Relaxed crystal structures

SrFe(SO4)2 (P-1), relaxed in r2SCAN+U:
{"group": "P-1", "cell": {"a": 4.922, "b": 4.929, "c": 7.273, "alpha": 89.48, "beta": 88.96, "gamma": 60.26}, "sites": [["Sr", "1a", 0, 0, 0], ["Fe", "1b", 0, 0, 0.5], ["S", "2i", 0.3294, 0.3352, 0.2456], ["O", "2i", 0.0764, 0.6443, 0.3079], ["O", "2i", 0.2671, 0.0843, 0.3104], ["O", "2i", 0.3333, 0.3316, 0.0422], ["O", "2i", 0.363, 0.7237, 0.6915]]}
